Relaxed structures from a DFT study of these cases:
- bis(acetylacetonato)dioxomolybdenum adsorbed on bare C54-TiSi2(001)
- the reaction MoO2(acac)2 → MoO(acac)2* + O* (with further changes of bonds; MoO2(acac)2 = bis(acetylacetonato)dioxomolybdenum) on bare C54-TiSi2(001)

They can include metastable forms and reference structures, such as a clean host or a free molecule. Learned potentials proposed many of the starting structures, and made any amorphous part.

A slab (C10H14MoO6Si64Ti32), relaxed in r2SCAN+rVV10 with the first 48 atoms held:
127
Lattice="12.5473 0 0 -1.763 12.492 0 0 0 30" pbc="T T F"
Si 4.962 0.254 6
Ti 2.242 0.781 6
Si 12.07 1.307 6
Si 9.447 1.816 6
Ti 6.727 2.342 6
Si 4.008 2.869 6
Si 1.384 3.377 6
Ti 11.212 3.904 6
Si 8.493 4.43 6
Si 5.869 4.939 6
Ti 3.15 5.465 6
Si 0.43 5.992 6
Si 10.354 6.5 6
Ti 7.634 7.027 6
Si 4.915 7.553 6
Si 2.292 8.062 6
Ti -0.428 8.588 6
Si 9.4 9.115 6
Si 6.776 9.623 6
Ti 4.057 10.15 6
Si 1.338 10.676 6
Si -1.286 11.184 6
Ti 8.542 11.711 6
Si 5.822 12.238 6
Ti 0 0 8.127
Si 9.828 0.527 8.127
Si 7.204 1.035 8.127
Ti 4.485 1.562 8.127
Si 1.765 2.088 8.127
Si 11.689 2.596 8.127
Ti 8.97 3.123 8.127
Si 6.25 3.65 8.127
Si 3.627 4.158 8.127
Ti 0.907 4.684 8.127
Si 10.735 5.211 8.127
Si 8.112 5.719 8.127
Ti 5.392 6.246 8.127
Si 2.673 6.773 8.127
Si 0.049 7.281 8.127
Ti 9.877 7.808 8.127
Si 7.158 8.334 8.127
Si 4.534 8.842 8.127
Ti 1.814 9.369 8.127
Si -0.905 9.896 8.127
Si 9.019 10.404 8.127
Ti 6.299 10.93 8.127
Si 3.58 11.457 8.127
Si 0.956 11.965 8.127
Si 9.727 4.237 10.188
Si 4.627 5.133 10.195
Ti 8.062 9.401 10.237
Si 2.748 10.38 10.247
Si 9.858 11.473 10.245
Ti 4.541 12.457 10.241
Si 3.563 0.539 10.251
Si 0.917 1.026 10.28
Ti 10.751 1.597 10.349
Si 8.051 2.025 10.272
Si 5.474 2.489 10.277
Ti 2.738 3.129 10.344
Si 0.137 3.598 10.284
Ti 7.178 4.684 10.345
Si 1.673 5.79 10.296
Ti 11.619 6.233 10.349
Si 8.895 6.872 10.283
Si 6.314 7.339 10.274
Ti 3.616 7.774 10.345
Si 0.903 8.334 10.29
Si 10.808 8.821 10.256
Si 5.337 9.918 10.285
Ti 0.031 10.929 10.281
Si 7.265 11.942 10.288
Si 11.132 4.023 12.007
Si 3.214 5.336 12.026
Si 11.306 0.069 12.388
Ti 8.467 0.651 12.419
Si 3.319 1.702 12.363
Si 8.09 3.213 12.363
Ti 5.196 3.787 12.394
Ti 9.182 5.58 12.411
Si 6.321 6.152 12.372
Si 11.069 7.662 12.37
Ti 5.909 8.721 12.418
Si 3.08 9.3 12.397
Si 0.489 9.522 12.376
Ti 10.449 10.171 12.364
Ti 2.156 11.683 12.359
Si -0.436 12.344 12.386
Si 5.8 1.108 12.478
Ti 0.414 2.295 12.498
Si 8.565 8.248 12.46
Si 7.806 10.616 12.47
Si 4.799 11.242 12.473
Ti 1.413 7.091 12.573
Si 3.99 7.299 13.149
Si 10.411 2.065 13.176
O 0.874 3.517 13.885
O 0.971 6.314 14.205
H 5.194 4.546 14.486
H 9.165 6.51 14.53
H 8.966 4.707 14.722
H 5.523 2.808 14.998
Mo 0.86 4.761 15.195
O 11.411 4.876 15.159
C 9.201 5.651 15.24
C 5.037 3.753 15.251
O 2.882 4.669 15.388
C 3.575 3.596 15.536
C 10.571 5.586 15.823
H 3.755 1.541 16.036
C 3.069 2.376 15.983
H 8.42 5.861 15.969
H 5.55 4.167 16.125
H 0.623 0.42 16.397
C 1.769 2.192 16.485
O 0.869 3.093 16.499
O 0.67 5.773 16.961
C 10.909 6.288 16.984
C 1.371 0.868 17.058
H 2.212 0.185 17.155
C -0.352 6.33 17.514
H 10.124 6.82 17.503
H 0.892 1.017 18.026
H 0.689 7.82 18.61
C -0.066 7.051 18.791
H -0.957 7.508 19.214
H 0.362 6.351 19.511

A slab (C10H14MoO6Si64Ti32), relaxed in r2SCAN+rVV10 with the first 48 atoms held:
127
Lattice="12.5473 0 0 -1.763 12.492 0 0 0 30" pbc="T T F"
Si 4.962 0.254 6
Ti 2.242 0.781 6
Si 12.07 1.307 6
Si 9.447 1.816 6
Ti 6.727 2.342 6
Si 4.008 2.869 6
Si 1.384 3.377 6
Ti 11.212 3.904 6
Si 8.493 4.43 6
Si 5.869 4.939 6
Ti 3.15 5.465 6
Si 0.43 5.992 6
Si 10.354 6.5 6
Ti 7.634 7.027 6
Si 4.915 7.553 6
Si 2.292 8.062 6
Ti -0.428 8.588 6
Si 9.4 9.115 6
Si 6.776 9.623 6
Ti 4.057 10.15 6
Si 1.338 10.676 6
Si -1.286 11.184 6
Ti 8.542 11.711 6
Si 5.822 12.238 6
Ti 0 0 8.127
Si 9.828 0.527 8.127
Si 7.204 1.035 8.127
Ti 4.485 1.562 8.127
Si 1.765 2.088 8.127
Si 11.689 2.596 8.127
Ti 8.97 3.123 8.127
Si 6.25 3.65 8.127
Si 3.627 4.158 8.127
Ti 0.907 4.684 8.127
Si 10.735 5.211 8.127
Si 8.112 5.719 8.127
Ti 5.392 6.246 8.127
Si 2.673 6.773 8.127
Si 0.049 7.281 8.127
Ti 9.877 7.808 8.127
Si 7.158 8.334 8.127
Si 4.534 8.842 8.127
Ti 1.814 9.369 8.127
Si -0.905 9.896 8.127
Si 9.019 10.404 8.127
Ti 6.299 10.93 8.127
Si 3.58 11.457 8.127
Si 0.956 11.965 8.127
Ti 6.274 0.009 10.249
Si 0.924 1.058 10.245
Ti 2.695 3.144 10.226
Ti 11.667 6.225 10.226
Si 0.891 8.311 10.244
Ti 8.088 9.359 10.249
Ti 10.768 1.551 10.338
Si 8.064 2.05 10.256
Si 5.433 2.549 10.298
Si -0.035 3.682 10.264
Si 9.88 4.182 10.26
Ti 7.181 4.684 10.343
Si 4.482 5.187 10.26
Si 1.85 5.687 10.263
Si 8.929 6.82 10.298
Si 6.299 7.318 10.256
Ti 3.594 7.817 10.337
Si 5.343 9.948 10.291
Si 2.721 10.448 10.268
Si 9.878 11.412 10.269
Si 7.256 11.912 10.291
Si 3.524 0.584 10.356
Si 10.838 8.786 10.356
Ti 0.026 10.931 10.379
Si 11.364 0.084 12.37
Ti 8.596 0.73 12.39
Ti 0.408 2.374 12.361
Si 7.692 3.145 12.382
Si 10.224 3.053 12.386
Ti 5.007 3.871 12.388
Si 2.214 4.408 12.42
Si -0.399 4.961 12.421
Ti 9.356 5.498 12.387
Si 6.668 6.221 12.381
Si 4.137 6.316 12.386
Ti 1.406 6.995 12.36
Ti 5.767 8.638 12.389
Si 2.998 9.285 12.37
Si 7.661 10.593 12.433
Si 4.939 11.267 12.432
Si 5.797 1.204 12.466
Si 3.046 2.104 12.492
Si 11.315 7.267 12.491
Si 8.565 8.164 12.466
Si 0.413 9.378 12.468
Ti 10.407 10.143 12.512
Ti 2.193 11.718 12.512
Si -0.361 12.483 12.468
O -0.632 9.801 13.819
O 0.686 12.061 13.817
H 10.121 0.608 15.033
H 4.237 8.75 15.029
O 1.919 10.314 15.403
Mo 0.028 10.932 15.369
O 10.682 11.547 15.4
H 4.427 10.308 15.829
H 8.174 11.539 15.828
C 10.361 0.044 15.949
C 3.999 9.312 15.947
C 2.518 9.397 16.105
C 10.079 12.458 16.107
O -0.318 9.47 16.645
O 0.37 12.403 16.635
H 9.893 0.553 16.791
H 4.465 8.798 16.786
C -0.011 0.863 16.918
C 1.82 8.499 16.912
C 1.362 0.825 17.141
C 0.448 8.547 17.142
H 11.967 1.638 17.414
H 2.769 2.399 17.391
H -0.961 6.974 17.383
H 2.385 7.717 17.401
C 2.059 1.83 17.997
C -0.253 7.541 17.994
H 1.358 2.52 18.461
H 0.446 6.849 18.459
H 2.637 1.322 18.773
H -0.834 8.048 18.768

A slab (C10H14MoO6Si64Ti32, net moment 1.7 μB), relaxed in r2SCAN+rVV10 with the first 48 atoms held:
127
Lattice="12.5473 0 0 -1.763 12.492 0 0 0 30" pbc="T T F"
Si 4.962 0.254 6
Ti 2.242 0.781 6
Si 12.07 1.307 6
Si 9.447 1.816 6
Ti 6.727 2.342 6
Si 4.008 2.869 6
Si 1.384 3.377 6
Ti 11.212 3.904 6
Si 8.493 4.43 6
Si 5.869 4.939 6
Ti 3.15 5.465 6
Si 0.43 5.992 6
Si 10.354 6.5 6
Ti 7.634 7.027 6
Si 4.915 7.553 6
Si 2.292 8.062 6
Ti -0.428 8.588 6
Si 9.4 9.115 6
Si 6.776 9.623 6
Ti 4.057 10.15 6
Si 1.338 10.676 6
Si -1.286 11.184 6
Ti 8.542 11.711 6
Si 5.822 12.238 6
Ti 0 0 8.127
Si 9.828 0.527 8.127
Si 7.204 1.035 8.127
Ti 4.485 1.562 8.127
Si 1.765 2.088 8.127
Si 11.689 2.596 8.127
Ti 8.97 3.123 8.127
Si 6.25 3.65 8.127
Si 3.627 4.158 8.127
Ti 0.907 4.684 8.127
Si 10.735 5.211 8.127
Si 8.112 5.719 8.127
Ti 5.392 6.246 8.127
Si 2.673 6.773 8.127
Si 0.049 7.281 8.127
Ti 9.877 7.808 8.127
Si 7.158 8.334 8.127
Si 4.534 8.842 8.127
Ti 1.814 9.369 8.127
Si -0.905 9.896 8.127
Si 9.019 10.404 8.127
Ti 6.299 10.93 8.127
Si 3.58 11.457 8.127
Si 0.956 11.965 8.127
Si 3.568 0.486 10.235
Si 8.043 2.079 10.246
Si 9.902 4.144 10.243
Si 8.935 6.794 10.249
Ti 3.598 7.835 10.224
Si 10.805 8.861 10.237
Ti 0.04 10.897 10.229
Si 7.242 11.971 10.247
Ti 6.276 0.003 10.302
Ti 10.768 1.551 10.289
Si 5.419 2.578 10.272
Si 0.021 3.62 10.329
Ti 7.172 4.699 10.322
Si 4.427 5.284 10.331
Si 1.826 5.755 10.282
Ti 11.647 6.259 10.311
Si 6.305 7.308 10.261
Si 0.875 8.337 10.3
Ti 8.085 9.378 10.308
Si 5.358 9.904 10.257
Si 2.766 10.367 10.266
Si 9.861 11.473 10.293
Si 0.968 0.993 10.415
Ti 2.709 3.109 10.377
Si 10.282 2.976 12.33
Ti 9.314 5.43 12.335
Si 11.041 7.681 12.298
Si 11.45 0.234 12.427
Ti 8.565 0.787 12.371
Si 5.69 1.383 12.417
Si 7.688 3.195 12.36
Ti 4.975 3.913 12.436
Si -0.6 4.887 12.426
Si 6.53 6.142 12.38
Si 8.5 7.904 12.396
Ti 5.852 8.636 12.394
Si 3.083 9.076 12.421
Si 0.51 9.617 12.426
Ti 10.3 10.138 12.4
Si 7.622 10.83 12.362
Si 5.057 11.122 12.368
Ti 2.302 11.658 12.37
Si 3.061 1.517 12.477
Si 2.386 4.608 12.481
Si 3.952 6.788 12.482
Ti 1.334 7.001 12.516
Si -0.318 11.929 12.494
Ti 0.55 2.509 12.677
O 3.641 4.171 13.744
O 2.154 1.868 13.867
C -0.347 5.057 14.383
O 0.246 3.783 14.61
C 0.478 6.289 14.709
H -0.134 7.191 14.726
H 10.268 4.221 14.908
H 10.319 6.016 14.907
Mo 2.205 3.542 15.01
C 10.876 5.099 15.143
C 1.563 6.361 15.584
H 1.46 8.519 15.709
H 6.031 1.274 15.772
O 3.959 2.915 15.932
O 2.253 5.349 15.98
H 3.072 7.814 15.977
C 2.003 7.682 16.146
H 11.059 5.101 16.223
O 1.339 2.44 16.525
C 4.166 1.843 16.593
C 5.607 1.472 16.762
C 3.156 1.052 17.145
C 1.808 1.417 17.129
H 0.067 0.211 17.15
H 6.154 2.319 17.178
H 1.84 7.668 17.227
H 5.741 0.596 17.394
H 3.44 0.165 17.693
C 0.791 0.603 17.868
H -0.523 12.27 18.418
H 0.241 1.247 18.556

A slab (C10H14MoO6Si64Ti32), relaxed in r2SCAN+rVV10 with the first 48 atoms held:
127
Lattice="12.5473 0 0 -1.763 12.492 0 0 0 30" pbc="T T F"
Si 4.962 0.254 6
Ti 2.242 0.781 6
Si 12.07 1.307 6
Si 9.447 1.816 6
Ti 6.727 2.342 6
Si 4.008 2.869 6
Si 1.384 3.377 6
Ti 11.212 3.904 6
Si 8.493 4.43 6
Si 5.869 4.939 6
Ti 3.15 5.465 6
Si 0.43 5.992 6
Si 10.354 6.5 6
Ti 7.634 7.027 6
Si 4.915 7.553 6
Si 2.292 8.062 6
Ti -0.428 8.588 6
Si 9.4 9.115 6
Si 6.776 9.623 6
Ti 4.057 10.15 6
Si 1.338 10.676 6
Si -1.286 11.184 6
Ti 8.542 11.711 6
Si 5.822 12.238 6
Ti 0 0 8.127
Si 9.828 0.527 8.127
Si 7.204 1.035 8.127
Ti 4.485 1.562 8.127
Si 1.765 2.088 8.127
Si 11.689 2.596 8.127
Ti 8.97 3.123 8.127
Si 6.25 3.65 8.127
Si 3.627 4.158 8.127
Ti 0.907 4.684 8.127
Si 10.735 5.211 8.127
Si 8.112 5.719 8.127
Ti 5.392 6.246 8.127
Si 2.673 6.773 8.127
Si 0.049 7.281 8.127
Ti 9.877 7.808 8.127
Si 7.158 8.334 8.127
Si 4.534 8.842 8.127
Ti 1.814 9.369 8.127
Si -0.905 9.896 8.127
Si 9.019 10.404 8.127
Ti 6.299 10.93 8.127
Si 3.58 11.457 8.127
Si 0.956 11.965 8.127
Si 5.284 2.669 10.219
Si 1.799 5.762 10.239
Si 6.31 7.27 10.245
Ti 3.589 7.81 10.221
Si 5.354 9.913 10.248
Ti 6.251 0.014 10.332
Si 3.579 0.526 10.284
Si 0.945 1.055 10.254
Ti 10.803 1.559 10.3
Si 8.205 2.007 10.257
Ti 2.696 3.132 10.333
Si -0.034 3.685 10.306
Si 9.844 4.157 10.315
Si 4.429 5.277 10.274
Ti 11.627 6.272 10.264
Si 8.925 6.784 10.254
Si 0.845 8.332 10.255
Si 10.806 8.856 10.297
Ti 8.063 9.375 10.268
Si 2.726 10.367 10.271
Ti 0.055 10.926 10.281
Si 9.88 11.438 10.287
Si 7.229 11.959 10.345
Ti 7.165 4.658 10.377
Si 6.66 2.182 12.046
Si 2.136 4.625 12.31
Si 8.546 7.987 12.316
Ti 5.763 8.583 12.341
Si -0.355 12.426 12.316
Si 11.414 0.219 12.38
Si 3.479 1.658 12.395
Si 10.518 3.054 12.381
Ti 4.812 3.976 12.404
Si -0.441 5.007 12.44
Ti 9.412 5.555 12.406
Si 6.437 6.161 12.409
Si 3.953 6.566 12.421
Ti 1.309 7.031 12.414
Si 11.165 7.583 12.412
Si 3.116 9.037 12.387
Si 0.572 9.521 12.357
Si 4.878 11.011 12.368
Ti 2.21 11.605 12.39
Ti 0.545 2.372 12.522
Si 7.484 10.541 12.452
Ti 10.327 10.207 12.58
Ti 8.836 0.821 12.675
Si 7.349 4.199 13.174
O 9.557 2.369 13.521
Mo 8.678 11.471 14.309
O 0.624 2.432 14.417
O 10.145 10.281 14.409
O 8.659 0.123 14.639
H 6.172 1.11 14.765
H 3.014 3.261 15.233
H 7.333 2.269 15.382
O 11.411 0.5 15.536
C 6.852 1.311 15.601
C 1.116 2.384 15.609
C 7.88 0.242 15.68
H 1.768 4.405 15.708
C 2.166 3.407 15.911
O 8.004 10.531 16.092
C 12.316 0.432 16.412
C 0.767 1.432 16.547
H 6.277 1.387 16.522
H 10.584 10.834 16.794
C 6.194 11.896 16.774
H 2.511 3.354 16.941
C 7.076 10.801 16.903
C 10.574 11.764 17.368
H 1.351 1.42 17.458
H 5.472 12.054 17.562
H 6.447 8.926 17.671
C 6.904 9.846 18.048
H -1.114 11.797 18.034
H 9.656 11.764 17.96
H 7.88 9.575 18.45
H 6.271 10.251 18.835

A slab (C10H14MoO6Si64Ti32), relaxed in r2SCAN+rVV10 with the first 48 atoms held:
127
Lattice="12.5473 0 0 -1.763 12.492 0 0 0 30" pbc="T T F"
Si 4.962 0.254 6
Ti 2.242 0.781 6
Si 12.07 1.307 6
Si 9.447 1.816 6
Ti 6.727 2.342 6
Si 4.008 2.869 6
Si 1.384 3.377 6
Ti 11.212 3.904 6
Si 8.493 4.43 6
Si 5.869 4.939 6
Ti 3.15 5.465 6
Si 0.43 5.992 6
Si 10.354 6.5 6
Ti 7.634 7.027 6
Si 4.915 7.553 6
Si 2.292 8.062 6
Ti -0.428 8.588 6
Si 9.4 9.115 6
Si 6.776 9.623 6
Ti 4.057 10.15 6
Si 1.338 10.676 6
Si -1.286 11.184 6
Ti 8.542 11.711 6
Si 5.822 12.238 6
Ti 0 0 8.127
Si 9.828 0.527 8.127
Si 7.204 1.035 8.127
Ti 4.485 1.562 8.127
Si 1.765 2.088 8.127
Si 11.689 2.596 8.127
Ti 8.97 3.123 8.127
Si 6.25 3.65 8.127
Si 3.627 4.158 8.127
Ti 0.907 4.684 8.127
Si 10.735 5.211 8.127
Si 8.112 5.719 8.127
Ti 5.392 6.246 8.127
Si 2.673 6.773 8.127
Si 0.049 7.281 8.127
Ti 9.877 7.808 8.127
Si 7.158 8.334 8.127
Si 4.534 8.842 8.127
Ti 1.815 9.369 8.127
Si -0.905 9.896 8.127
Si 9.019 10.404 8.127
Ti 6.299 10.931 8.127
Si 3.58 11.457 8.127
Si 0.956 11.965 8.127
Si 3.593 0.515 10.236
Si 5.396 2.631 10.24
Ti 7.176 4.69 10.235
Si 1.81 5.757 10.238
Ti 3.605 7.795 10.231
Si 5.396 9.833 10.236
Si 0.941 1.041 10.28
Ti 10.76 1.589 10.269
Ti 2.713 3.131 10.332
Si -0.008 3.617 10.299
Si 9.908 4.134 10.274
Si 4.444 5.261 10.279
Ti 11.652 6.26 10.336
Si 8.96 6.778 10.275
Si 6.335 7.241 10.274
Si 0.857 8.349 10.261
Si 10.791 8.896 10.299
Ti 8.069 9.365 10.313
Si 2.754 10.335 10.273
Ti 0.066 10.922 10.264
Si 9.86 11.437 10.283
Si 7.225 11.961 10.322
Ti 4.496 12.481 10.335
Si 8.047 2.124 10.357
Si 11.488 0.315 12.275
Si 3.338 1.637 12.343
Si 5.852 1.576 12.344
Si 2.199 4.663 12.329
Si 4.955 10.887 12.339
Ti 2.34 11.674 12.33
Ti 4.881 3.959 12.368
Si -0.385 4.789 12.394
Ti 9.483 5.432 12.384
Si 6.754 5.93 12.416
Si 3.981 6.588 12.445
Ti 1.276 7.039 12.392
Si 11.103 7.739 12.41
Si 8.559 7.909 12.394
Ti 5.859 8.504 12.388
Si 0.625 9.58 12.364
Si -0.331 12.316 12.352
Si 10.211 2.817 12.537
Si 7.633 3.588 12.484
Si 3.173 8.971 12.465
Si 7.486 10.706 12.47
Ti 8.457 0.756 12.554
Ti 0.6 2.344 12.576
Ti 10.285 10.281 12.66
O 9.786 1.677 13.745
O 10.191 10.944 14.308
Mo 8.521 12.088 14.268
O 0.743 2.347 14.487
H 3.704 12.474 14.741
O 8.266 0.103 14.754
H 3.305 2.745 15.117
C 5.631 12.036 15.533
C 6.072 0.232 15.625
H 6.209 1.314 15.609
C 1.319 2.176 15.629
O 8.098 10.453 15.602
O 11.345 0.712 15.732
H 2.299 4.063 15.7
C 2.543 3.009 15.862
C 7.057 10.135 16.241
H 7.154 8.017 16.307
C 5.857 10.875 16.253
C 12.281 0.466 16.538
H 3.756 12.421 16.512
C 0.904 1.267 16.586
H 2.953 2.877 16.861
H 5.046 10.509 16.868
H 10.361 10.889 16.865
C 7.141 8.851 17.015
H 1.554 1.139 17.442
C 10.375 11.797 17.475
H 8.084 8.816 17.561
H 6.305 8.719 17.699
H 9.413 11.854 17.987
H -1.365 11.741 18.202
